Relaxed structures from a DFT study of hexafluorobutadiene adsorbed on bare Ru(0001)

They can include metastable forms and reference structures, such as a clean host or a free molecule. Learned potentials proposed many of the starting structures, and made any amorphous part.

A slab (C4F6Ru64), relaxed in r2SCAN+rVV10 with the first 32 atoms held:
74
Lattice="10.788 0 0 -5.394 9.3427 0 0 0 27" pbc="T T F"
Ru 0 1.557 5
Ru 2.697 1.557 5
Ru 5.394 1.557 5
Ru 8.091 1.557 5
Ru -1.349 3.893 5
Ru 1.349 3.893 5
Ru 4.045 3.893 5
Ru 6.743 3.893 5
Ru -2.697 6.229 5
Ru 0 6.229 5
Ru 2.697 6.229 5
Ru 5.394 6.229 5
Ru -4.045 8.564 5
Ru -1.349 8.564 5
Ru 1.349 8.564 5
Ru 4.045 8.564 5
Ru 1.349 0.779 7.126
Ru 4.045 0.779 7.126
Ru 6.743 0.779 7.126
Ru 9.44 0.779 7.126
Ru 0 3.114 7.126
Ru 2.697 3.114 7.126
Ru 5.394 3.114 7.126
Ru 8.091 3.114 7.126
Ru -1.349 5.45 7.126
Ru 1.349 5.45 7.126
Ru 4.045 5.45 7.126
Ru 6.743 5.45 7.126
Ru -2.697 7.786 7.126
Ru 0 7.786 7.126
Ru 2.697 7.786 7.126
Ru 5.394 7.786 7.126
Ru 2.707 1.546 9.212
Ru 5.39 1.565 9.233
Ru 8.107 1.555 9.246
Ru 1.359 3.891 9.236
Ru 4.053 3.892 9.235
Ru 6.755 3.9 9.232
Ru -1.342 8.557 9.23
Ru 4.054 8.563 9.242
Ru 0.011 1.557 9.256
Ru -1.337 3.888 9.26
Ru -2.688 6.227 9.256
Ru 0.015 6.228 9.258
Ru 2.708 6.224 9.252
Ru 5.401 6.225 9.262
Ru -4.04 8.556 9.258
Ru 1.36 8.558 9.255
Ru 1.33 0.761 11.304
Ru 4.054 0.784 11.312
Ru 6.764 0.78 11.291
Ru 9.452 0.778 11.289
Ru -0.029 3.124 11.293
Ru 5.428 3.095 11.347
Ru 8.121 3.13 11.279
Ru -1.341 5.461 11.292
Ru 1.335 5.475 11.286
Ru 4.069 5.471 11.304
Ru 6.754 5.462 11.299
Ru -2.694 7.764 11.292
Ru 0.001 7.774 11.286
Ru 2.713 7.774 11.293
Ru 5.391 7.786 11.296
Ru 2.682 3.161 11.443
C 2.877 2.15 13.321
C 5.397 2.295 13.284
F 6.492 1.32 13.445
C 4.165 1.441 13.353
C 2.495 3.533 13.469
F 1.829 1.255 13.604
F 1.253 3.747 13.986
F 3.327 4.421 14.054
F 4.2 0.493 14.354
F 5.605 3.099 14.352

A slab (C4F6Ru64), relaxed in rev-vdW-DF2 with the first 32 atoms held:
74
Lattice="10.8452 0 0 -5.4226 9.3922 0 0 0 27.1431" pbc="T T F"
Ru 0 1.565 5.026
Ru 2.711 1.565 5.026
Ru 5.423 1.565 5.026
Ru 8.134 1.565 5.026
Ru -1.356 3.914 5.026
Ru 1.356 3.914 5.026
Ru 4.066 3.914 5.026
Ru 6.779 3.914 5.026
Ru -2.711 6.262 5.026
Ru 0 6.262 5.026
Ru 2.711 6.262 5.026
Ru 5.423 6.262 5.026
Ru -4.066 8.609 5.026
Ru -1.356 8.609 5.026
Ru 1.356 8.609 5.026
Ru 4.066 8.609 5.026
Ru 1.356 0.783 7.164
Ru 4.066 0.783 7.164
Ru 6.779 0.783 7.164
Ru 9.49 0.783 7.164
Ru 0 3.131 7.164
Ru 2.711 3.131 7.164
Ru 5.423 3.131 7.164
Ru 8.134 3.131 7.164
Ru -1.356 5.479 7.164
Ru 1.356 5.479 7.164
Ru 4.066 5.479 7.164
Ru 6.779 5.479 7.164
Ru -2.711 7.827 7.164
Ru 0 7.827 7.164
Ru 2.711 7.827 7.164
Ru 5.423 7.827 7.164
Ru 0.009 1.566 9.301
Ru 2.72 1.556 9.263
Ru 5.416 1.574 9.282
Ru 8.147 1.564 9.294
Ru -1.346 3.909 9.305
Ru 1.365 3.913 9.285
Ru 4.071 3.913 9.285
Ru 6.789 3.921 9.281
Ru -2.705 6.262 9.302
Ru 0.013 6.262 9.304
Ru 2.721 6.257 9.298
Ru 5.428 6.258 9.307
Ru -4.062 8.604 9.304
Ru -1.35 8.604 9.28
Ru 1.365 8.605 9.302
Ru 4.073 8.61 9.289
Ru 9.502 0.782 11.349
Ru 8.164 3.149 11.339
Ru 1.341 5.506 11.346
Ru 0 7.816 11.347
Ru 1.335 0.764 11.361
Ru 4.075 0.79 11.378
Ru 6.799 0.783 11.351
Ru -0.031 3.142 11.351
Ru 5.456 3.111 11.41
Ru -1.349 5.489 11.352
Ru 4.09 5.502 11.362
Ru 6.789 5.491 11.359
Ru -2.709 7.809 11.353
Ru 2.727 7.816 11.353
Ru 5.418 7.829 11.355
Ru 2.695 3.177 11.51
C 4.187 1.461 13.429
C 2.892 2.169 13.394
C 5.425 2.314 13.355
F 6.532 1.325 13.518
C 2.514 3.557 13.552
F 1.84 1.268 13.694
F 1.266 3.778 14.079
F 3.358 4.448 14.139
F 4.224 0.505 14.438
F 5.644 3.124 14.428

A slab (C4F6Ru64), relaxed in vdW-DF2 with the first 32 atoms held:
74
Lattice="11.1785 0 0 -5.5893 9.6809 0 0 0 27.9774" pbc="T T F"
Ru 0 1.613 5.181
Ru 2.795 1.613 5.181
Ru 5.589 1.613 5.181
Ru 8.384 1.613 5.181
Ru -1.398 4.034 5.181
Ru 1.398 4.034 5.181
Ru 4.191 4.034 5.181
Ru 6.987 4.034 5.181
Ru -2.795 6.455 5.181
Ru 0 6.455 5.181
Ru 2.795 6.455 5.181
Ru 5.589 6.455 5.181
Ru -4.191 8.874 5.181
Ru -1.398 8.874 5.181
Ru 1.398 8.874 5.181
Ru 4.191 8.874 5.181
Ru 1.398 0.807 7.384
Ru 4.191 0.807 7.384
Ru 6.987 0.807 7.384
Ru 9.782 0.807 7.384
Ru 0 3.227 7.384
Ru 2.795 3.227 7.384
Ru 5.589 3.227 7.384
Ru 8.384 3.227 7.384
Ru -1.398 5.647 7.384
Ru 1.398 5.647 7.384
Ru 4.191 5.647 7.384
Ru 6.987 5.647 7.384
Ru -2.795 8.068 7.384
Ru 0 8.068 7.384
Ru 2.795 8.068 7.384
Ru 5.589 8.068 7.384
Ru 2.806 1.606 9.548
Ru 0.01 1.616 9.586
Ru 5.578 1.625 9.57
Ru 8.397 1.613 9.579
Ru -1.388 4.03 9.59
Ru 1.41 4.033 9.573
Ru 4.193 4.032 9.574
Ru 6.996 4.044 9.564
Ru 2.803 6.45 9.583
Ru -2.79 6.455 9.587
Ru 0.012 6.456 9.589
Ru 5.594 6.45 9.593
Ru -4.188 8.868 9.59
Ru -1.393 8.87 9.563
Ru 1.406 8.87 9.588
Ru 4.197 8.875 9.573
Ru 1.37 0.784 11.701
Ru 4.195 0.818 11.732
Ru 7.013 0.803 11.691
Ru 9.794 0.808 11.694
Ru -0.035 3.237 11.694
Ru 8.418 3.248 11.683
Ru -1.392 5.658 11.696
Ru 1.379 5.681 11.69
Ru 4.217 5.675 11.706
Ru 6.995 5.661 11.705
Ru -2.793 8.05 11.698
Ru -0.002 8.059 11.691
Ru 2.81 8.056 11.699
Ru 5.584 8.071 11.701
Ru 5.621 3.212 11.767
Ru 2.77 3.286 11.906
C 4.299 1.554 13.833
C 3 2.264 13.847
C 5.545 2.401 13.752
F 6.683 1.38 13.905
C 2.612 3.647 13.996
F 1.936 1.346 14.143
F 1.349 3.874 14.537
F 3.469 4.558 14.588
F 5.785 3.208 14.85
F 4.351 0.572 14.86
